Relaxed structures: Sc3Si5

In Sc3Si5, a fraction x of the Si atoms was replaced by Sn. Every composition used one cell of 8 atoms with 5 of these sites, and the atoms and the lattice relaxed.

Sc3Si5 (P-62m), relaxed in PBEsol (VASP):
{"group": "P-62m", "cell": {"a": 6.272, "c": 3.834}, "sites": [["Sc", "3f", 0, 0.3592, 0], ["Si", "2d", "1/3", "2/3", 0.5], ["Si", "3g", 0, 0.7503, 0.5]]}

Sc3Sn2Si3 (P-62m), unstable to distortion according to a learned potential, relaxed in PBEsol (VASP):
{"group": "P-62m", "cell": {"a": 6.752, "c": 3.945}, "sites": [["Sc", "3f", 0, 0.3193, 0], ["Si", "3g", 0, 0.7778, 0.5], ["Sn", "2d", "1/3", "2/3", 0.5]]}

Sc3Sn3Si2 (P-62m), relaxed in PBEsol (VASP):
{"group": "P-62m", "cell": {"a": 7.049, "c": 3.809}, "sites": [["Sc", "3f", 0, 0.399, 0], ["Si", "2d", "1/3", "2/3", 0.5], ["Sn", "3g", 0, 0.7495, 0.5]]}

Sc3Sn4Si (P-6), relaxed in PBEsol (VASP):
{"group": "P-6", "cell": {"a": 7.284, "c": 3.858}, "sites": [["Sc", "3j", 0.4111, 0.0223, 0], ["Si", "1f", "2/3", "1/3", 0.5], ["Sn", "1d", "1/3", "2/3", 0.5], ["Sn", "3k", 0.2516, 0.2367, 0.5]]}

Sc3Sn5 (P-62m), unstable to distortion according to a learned potential, relaxed in PBEsol (VASP):
{"group": "P-62m", "cell": {"a": 8.102, "c": 3.302}, "sites": [["Sc", "3f", 0, 0.3789, 0], ["Sn", "2d", "1/3", "2/3", 0.5], ["Sn", "3g", 0, 0.7672, 0.5]]}
